Relaxed structures: Pm-3m NiAl(110) on Cmcm TaB(010)

8 cells of NiAl(110) on 9 of TaB(010), with [1-1-1] along [100]; the film is strained by +1.3% and −0.8% in the plane and −0.1% along its normal. The learned potential PET-MAD placed the film on the substrate, for up to three pairs of terminations. DFT then relaxed up to 6 Å on each side of the interface, with the rest of the substrate held and the rest of the film rigid, and the same atoms of each slab alone.

The interface (48 Al, 54 B, 48 Ni and 54 Ta atoms), relaxed in r2SCAN+rVV10:
204
Lattice="0 9.8186 0 -9.4509 -3.2729 0 0 0 38.4" pbc="T T F"
B -8.66 -0.001 7.519
B -5.51 -0.001 7.519
B -2.36 -0.001 7.519
B -8.66 3.272 7.519
B -5.51 3.272 7.519
B -2.36 3.272 7.519
B -8.66 6.545 7.519
B -5.51 6.545 7.519
B -2.36 6.545 7.519
Ta -7.085 -1.637 7.894
Ta -7.085 1.635 7.894
Ta -3.935 1.635 7.894
Ta -0.784 1.635 7.894
Ta -7.085 4.908 7.894
Ta -3.935 4.908 7.894
Ta -0.784 4.908 7.894
Ta -3.935 8.181 7.894
Ta -0.784 8.181 7.894
Ta -8.663 -0.001 9.798
Ta -5.512 -0.001 9.798
Ta -2.362 -0.001 9.798
Ta -8.663 3.272 9.798
Ta -5.512 3.272 9.798
Ta -2.362 3.272 9.798
Ta -8.663 6.545 9.798
Ta -5.512 6.545 9.798
Ta -2.362 6.545 9.798
B -7.088 -1.637 10.476
B -7.088 1.635 10.476
B -3.938 1.635 10.476
B -0.788 1.635 10.476
B -7.088 4.908 10.476
B -3.938 4.908 10.476
B -0.788 4.908 10.476
B -3.938 8.181 10.476
B -0.788 8.181 10.476
B -8.664 -1.637 11.559
B -5.513 -1.637 11.559
B -8.664 1.636 11.559
B -5.513 1.636 11.559
B -2.363 1.636 11.559
B -8.664 4.909 11.559
B -5.513 4.909 11.559
B -2.363 4.909 11.559
B -2.363 8.182 11.559
Ta -7.088 0 12.278
Ta -3.938 0 12.278
Ta -0.788 0 12.278
Ta -7.088 3.273 12.278
Ta -3.938 3.273 12.278
Ta -0.788 3.273 12.278
Ta -7.088 6.546 12.278
Ta -3.938 6.546 12.278
Ta -0.788 6.546 12.278
Ta -8.661 -1.637 14.083
Ta -5.513 -1.635 14.076
Ta -8.663 1.635 14.075
Ta -5.515 1.636 14.083
Ta -2.362 1.636 14.074
Ta -8.662 4.911 14.079
Ta -5.514 4.907 14.079
Ta -2.365 4.909 14.074
Ta -2.36 8.182 14.074
B -7.088 0 14.81
B -3.936 0.001 14.804
B -0.788 0.006 14.804
B -7.091 3.275 14.816
B -3.937 3.267 14.804
B -0.788 3.272 14.804
B -7.084 6.543 14.816
B -3.938 6.549 14.803
B -0.787 6.542 14.803
B -8.658 0.003 15.892
B -5.516 -0.004 15.892
B -2.353 0.004 15.893
B -8.665 3.27 15.895
B -5.513 3.271 15.901
B -2.37 3.268 15.893
B -8.661 6.547 15.901
B -5.51 6.548 15.895
B -2.362 6.545 15.901
Ta -7.078 -1.643 16.618
Ta -7.096 1.642 16.618
Ta -3.938 1.624 16.607
Ta -0.785 1.648 16.607
Ta -7.087 4.909 16.631
Ta -3.945 4.909 16.585
Ta -0.801 4.902 16.593
Ta -3.922 8.189 16.594
Ta -0.778 8.182 16.585
Ta -8.674 -0.008 18.404
Ta -5.499 0.007 18.404
Ta -2.315 -0.003 18.425
Ta -5.532 3.234 18.422
Ta -8.711 3.259 18.422
Ta -2.407 3.276 18.425
Ta -8.641 6.584 18.422
Ta -5.463 6.559 18.423
Ta -2.361 6.545 18.497
B -3.972 4.886 18.939
B -0.75 8.204 18.937
B -3.981 1.571 19.046
B -0.741 1.701 19.045
B -0.814 4.843 18.973
B -3.907 8.247 18.974
B -7.066 -1.648 19.069
B -7.106 1.647 19.069
B -7.086 4.908 19.107
Ni -8.527 -1.552 20.643
Ni -3.753 -0.076 20.637
Ni -5.642 1.551 20.644
Ni -7.349 3.241 20.553
Ni -0.965 3.346 20.637
Ni -6.825 6.573 20.553
Al -5.449 4.642 20.727
Ni -3.006 4.912 20.722
Al -8.723 5.171 20.724
Ni -1.714 8.175 20.719
Al -0.802 5.951 20.837
Al -3.915 7.135 20.837
Al -6.033 -0.941 20.89
Al -1.291 0.748 20.882
Al -8.132 0.934 20.891
Al -3.423 2.519 20.883
Ni -4.747 3.325 22.726
Ni -7.082 4.907 22.712
Ni -9.412 6.491 22.724
Ni -2.356 6.545 22.732
Al -7.116 -2.461 22.827
Al -9.448 -0.841 22.808
Al -2.409 -0.811 22.849
Al -4.713 0.838 22.808
Al -7.043 2.457 22.826
Al -2.3 4.081 22.848
Ni -4.719 -1.606 22.872
Ni -7.08 -0.002 22.871
Ni -9.441 1.603 22.872
Ni -2.354 1.635 22.884
Al -4.696 5.743 22.948
Al -0.014 7.344 22.948
Ni -8.263 -1.643 24.848
Ni -3.545 0.012 24.844
Al -1.15 0.797 24.831
Ni -5.897 1.64 24.848
Al -3.558 2.472 24.831
Ni -8.24 3.253 24.835
Ni -1.165 3.257 24.844
Al -5.9 4.099 24.819
Al -8.261 5.716 24.819
Al -1.182 5.727 24.849
Ni -5.92 6.562 24.835
Al -3.527 7.361 24.849
Al -5.902 -0.811 24.858
Al -8.258 0.808 24.858
Ni -3.509 4.906 24.863
Ni -1.2 8.181 24.863
Al -9.443 -0.82 26.853
Ni -7.08 -0.002 26.862
Al -4.718 0.817 26.853
Ni -9.442 1.634 26.862
Ni -2.354 1.634 26.862
Al -7.08 2.453 26.853
Ni -4.717 3.271 26.862
Al -9.443 4.089 26.853
Al -2.355 4.089 26.853
Ni -7.08 4.907 26.862
Al -4.718 5.726 26.853
Ni -9.442 6.544 26.862
Ni -2.354 6.544 26.862
Al -7.08 7.362 26.853
Ni -4.717 8.18 26.862
Al -2.355 8.999 26.853
Ni -8.261 -1.637 28.825
Ni -3.536 -0.001 28.825
Ni -5.899 1.636 28.825
Ni -8.261 3.272 28.825
Ni -1.173 3.272 28.825
Ni -3.536 4.908 28.825
Ni -5.899 6.545 28.825
Ni -1.173 8.181 28.825
Al -5.899 -0.819 28.879
Al -8.261 0.818 28.879
Al -1.173 0.818 28.879
Al -3.536 2.454 28.879
Al -5.899 4.09 28.879
Al -8.261 5.727 28.879
Al -1.173 5.727 28.879
Al -3.536 7.363 28.879
Ni -9.439 -3.27 30.795
Ni -4.714 -1.633 30.795
Ni -7.077 0.003 30.795
Ni -9.439 1.64 30.795
Ni -2.351 1.64 30.795
Ni -4.714 3.276 30.795
Ni -7.077 4.912 30.795
Ni -2.351 6.549 30.795
Al -7.078 -2.451 30.934
Al -9.441 -0.814 30.934
Al -2.353 -0.814 30.934
Al -4.716 0.822 30.934
Al -7.078 2.458 30.934
Al -9.441 4.095 30.934
Al -2.353 4.095 30.934
Al -4.716 5.731 30.934

The strained slab of Pm-3m NiAl(110) alone (48 Al and 48 Ni atoms), relaxed in r2SCAN+rVV10:
96
Lattice="0 9.8186 0 -9.4509 -3.2729 0 0 0 24" pbc="T T F"
Al -5.893 -0.823 6.884
Al -8.256 0.813 6.884
Al -1.168 0.813 6.884
Al -3.531 2.449 6.884
Al -5.893 4.086 6.884
Al -8.256 5.722 6.884
Al -1.168 5.722 6.884
Al -3.531 7.359 6.884
Ni -8.256 -1.642 7.079
Ni -3.53 -0.005 7.079
Ni -5.893 1.631 7.079
Ni -8.256 3.268 7.079
Ni -1.168 3.268 7.079
Ni -3.53 4.904 7.079
Ni -5.893 6.541 7.079
Ni -1.168 8.177 7.079
Al -9.438 -0.824 8.986
Ni -7.075 -0.006 8.989
Al -4.712 0.813 8.986
Ni -9.438 1.631 8.989
Ni -2.349 1.631 8.989
Al -7.075 2.449 8.986
Ni -4.712 3.267 8.989
Al -9.438 4.086 8.986
Al -2.349 4.086 8.986
Ni -7.075 4.904 8.989
Al -4.712 5.722 8.986
Ni -9.438 6.54 8.989
Ni -2.349 6.54 8.989
Al -7.075 7.358 8.986
Ni -4.712 8.177 8.989
Al -2.349 8.995 8.986
Ni -8.257 -1.642 10.98
Al -5.894 -0.824 10.998
Ni -3.531 -0.006 10.98
Al -8.256 0.812 10.998
Al -1.168 0.812 10.998
Ni -5.894 1.63 10.98
Al -3.531 2.449 10.998
Ni -8.257 3.267 10.98
Ni -1.168 3.267 10.98
Al -5.894 4.085 10.998
Ni -3.531 4.903 10.98
Al -8.256 5.721 10.998
Al -1.168 5.722 10.998
Ni -5.894 6.54 10.98
Al -3.531 7.358 10.998
Ni -1.168 8.176 10.98
Al -9.438 -0.824 13
Ni -7.075 -0.007 13.009
Al -4.713 0.812 13
Ni -9.438 1.63 13.009
Ni -2.349 1.63 13.009
Al -7.076 2.449 13
Ni -4.712 3.266 13.009
Al -9.438 4.085 13
Al -2.35 4.085 13
Ni -7.075 4.903 13.009
Al -4.713 5.721 13
Ni -9.438 6.539 13.009
Ni -2.349 6.539 13.009
Al -7.076 7.358 13
Ni -4.712 8.176 13.009
Al -2.35 8.994 13
Ni -8.257 -1.642 14.972
Al -5.894 -0.823 15.026
Ni -3.531 -0.005 14.972
Al -8.257 0.813 15.026
Al -1.169 0.813 15.026
Ni -5.894 1.631 14.972
Al -3.531 2.45 15.026
Ni -8.257 3.268 14.972
Ni -1.169 3.268 14.972
Al -5.894 4.086 15.026
Ni -3.531 4.904 14.972
Al -8.257 5.722 15.026
Al -1.169 5.723 15.026
Ni -5.894 6.54 14.972
Al -3.531 7.359 15.026
Ni -1.169 8.177 14.972
Ni -7.072 -0.001 16.941
Ni -9.435 1.635 16.941
Ni -2.346 1.635 16.941
Ni -4.709 3.271 16.941
Ni -7.072 4.908 16.941
Ni -9.435 6.544 16.941
Ni -2.346 6.544 16.941
Ni -4.709 8.181 16.941
Al -9.436 -0.819 17.081
Al -4.711 0.817 17.081
Al -7.074 2.454 17.081
Al -9.436 4.09 17.081
Al -2.348 4.09 17.081
Al -4.711 5.727 17.081
Al -7.074 7.363 17.081
Al -2.348 9 17.081

The interface (48 Al, 54 B, 48 Ni and 54 Ta atoms), relaxed in r2SCAN+rVV10:
204
Lattice="0 9.8186 0 -9.4509 -3.2729 0 0 0 38.4" pbc="T T F"
Ta -8.666 -0.001 7.407
Ta -5.516 -0.001 7.407
Ta -2.365 -0.001 7.407
Ta -8.666 3.272 7.407
Ta -5.516 3.272 7.407
Ta -2.365 3.272 7.407
Ta -8.666 6.545 7.407
Ta -5.516 6.545 7.407
Ta -2.365 6.545 7.407
B -7.09 -1.64 8.164
B -7.09 1.633 8.164
B -3.939 1.633 8.164
B -0.789 1.633 8.164
B -7.09 4.906 8.164
B -3.939 4.906 8.164
B -0.789 4.906 8.164
B -3.939 8.179 8.164
B -0.789 8.179 8.164
B -8.664 -1.638 9.142
B -5.514 -1.638 9.142
B -8.664 1.635 9.142
B -5.514 1.635 9.142
B -2.364 1.635 9.142
B -8.664 4.908 9.142
B -5.514 4.908 9.142
B -2.364 4.908 9.142
B -2.364 8.181 9.142
Ta -7.087 -0.002 9.902
Ta -3.937 -0.002 9.902
Ta -0.787 -0.002 9.902
Ta -7.087 3.271 9.902
Ta -3.937 3.271 9.902
Ta -0.787 3.271 9.902
Ta -7.087 6.544 9.902
Ta -3.937 6.544 9.902
Ta -0.787 6.544 9.902
Ta -8.663 -1.636 11.708
Ta -5.512 -1.636 11.708
Ta -8.663 1.637 11.708
Ta -5.512 1.637 11.708
Ta -2.362 1.637 11.708
Ta -8.663 4.91 11.708
Ta -5.512 4.91 11.708
Ta -2.362 4.91 11.708
Ta -2.362 8.183 11.708
B -7.088 0 12.436
B -3.938 0 12.436
B -0.788 0 12.436
B -7.088 3.273 12.436
B -3.938 3.273 12.436
B -0.788 3.273 12.436
B -7.088 6.546 12.436
B -3.938 6.546 12.436
B -0.788 6.546 12.436
B -8.663 0 13.481
B -5.513 0 13.481
B -2.363 0 13.481
B -8.663 3.273 13.481
B -5.513 3.273 13.481
B -2.363 3.273 13.481
B -8.663 6.546 13.481
B -5.513 6.546 13.481
B -2.363 6.546 13.481
Ta -7.096 -1.634 14.214
Ta -7.091 1.637 14.211
Ta -3.937 1.636 14.208
Ta -0.789 1.639 14.214
Ta -7.091 4.913 14.215
Ta -3.937 4.913 14.206
Ta -0.787 4.912 14.213
Ta -3.937 8.187 14.214
Ta -0.789 8.185 14.217
Ta -5.525 0.004 16.027
Ta -5.498 3.28 16.025
Ta -2.366 3.276 16.03
Ta -5.514 6.566 16.038
Ta -2.358 6.554 16.044
Ta -8.675 0.011 16.062
Ta -2.366 0.01 16.061
Ta -8.668 3.272 16.053
Ta -8.684 6.554 16.051
B -7.108 -1.607 16.811
B -7.089 1.643 16.797
B -3.94 1.643 16.801
B -0.801 1.653 16.841
B -7.09 4.903 16.766
B -3.933 4.929 16.797
B -0.794 4.899 16.818
B -3.942 8.197 16.799
B -0.793 8.194 16.853
B -5.511 1.63 17.728
B -2.375 4.906 17.745
B -8.684 -1.622 17.787
B -5.531 -1.609 17.786
B -8.669 1.653 17.779
B -2.379 1.657 17.767
B -8.68 4.897 17.802
B -5.501 4.932 17.751
B -2.362 8.197 17.793
Ta -7.082 6.536 18.506
Ta -3.987 0.014 18.58
Ta -7.071 0.051 18.641
Ta -7.001 3.299 18.55
Ta -3.958 3.288 18.589
Ta -0.825 6.497 18.623
Ta -3.933 6.591 18.578
Ta -0.8 0.048 18.698
Ta -0.868 3.304 18.679
Ni -8.486 4.794 19.921
Ni -5.663 -1.914 20.107
Al -5.492 5.16 20.591
Ni -2.953 1.062 20.74
Ni -2.816 5.864 20.743
Ni -5.291 2.684 20.794
Al -2.996 8.351 20.75
Al -7.791 2.031 20.854
Ni -7.803 -0.484 20.988
Al -5.363 0.293 20.978
Al -0.615 1.893 21.037
Al -2.874 3.508 21.016
Ni -0.572 4.395 21.027
Al -7.788 6.826 21.07
Ni -0.79 9.318 21.147
Al -0.636 6.858 21.23
Al -6.552 3.588 22.831
Ni -4.265 4.459 22.822
Al -4.219 6.852 22.762
Al -6.51 -1.357 22.88
Ni -6.535 1.146 22.911
Al -4.178 1.951 22.892
Ni -8.874 -2.178 23.021
Ni -4.184 -0.528 22.983
Al -8.903 0.283 23.003
Al -1.889 0.358 23.002
Ni -1.823 2.779 23.017
Al -8.875 5.179 22.965
Al -1.858 5.228 22.983
Ni -6.508 6.007 23.017
Ni -1.935 7.741 23.01
Ni -8.867 2.687 23.053
Ni -5.373 2.76 24.927
Al -3.045 3.618 24.945
Ni -7.712 4.349 24.935
Ni -3.03 6.082 24.936
Ni -5.365 7.658 24.925
Ni -7.7 -0.539 24.951
Al -5.373 0.312 24.95
Ni -3.037 1.172 24.969
Al -7.707 1.912 24.992
Al -0.638 1.95 24.992
Ni -0.657 4.408 24.976
Al -5.35 5.201 24.958
Al -7.717 6.829 24.985
Al -0.66 6.866 24.966
Al -3.023 8.518 24.997
Ni -0.634 9.328 24.963
Ni -8.918 -2.149 26.979
Al -6.556 -1.331 26.97
Ni -4.192 -0.513 26.979
Al -8.918 0.306 26.97
Al -1.83 0.306 26.97
Ni -6.555 1.123 26.979
Al -4.193 1.942 26.97
Ni -8.918 2.76 26.979
Ni -1.83 2.76 26.979
Al -6.556 3.579 26.97
Ni -4.192 4.396 26.979
Al -8.918 5.215 26.97
Al -1.83 5.215 26.97
Ni -6.555 6.033 26.979
Al -4.193 6.851 26.97
Ni -1.83 7.669 26.979
Ni -7.737 -0.512 28.942
Ni -3.012 1.125 28.942
Ni -5.374 2.761 28.942
Ni -7.737 4.398 28.942
Ni -0.649 4.398 28.942
Ni -3.012 6.034 28.942
Ni -5.374 7.67 28.942
Ni -0.649 9.307 28.942
Al -5.374 0.307 28.996
Al -7.737 1.943 28.996
Al -0.649 1.943 28.996
Al -3.012 3.58 28.996
Al -5.374 5.216 28.996
Al -7.737 6.852 28.996
Al -0.649 6.852 28.996
Al -3.012 8.489 28.996
Ni -8.915 -2.144 30.911
Ni -4.189 -0.508 30.911
Ni -6.552 1.129 30.911
Ni -8.915 2.765 30.911
Ni -1.827 2.765 30.911
Ni -4.189 4.401 30.911
Ni -6.552 6.038 30.911
Ni -1.827 7.674 30.911
Al -6.554 -1.325 31.051
Al -8.917 0.311 31.051
Al -1.828 0.311 31.051
Al -4.191 1.947 31.051
Al -6.554 3.584 31.051
Al -8.917 5.22 31.051
Al -1.828 5.22 31.051
Al -4.191 6.857 31.051
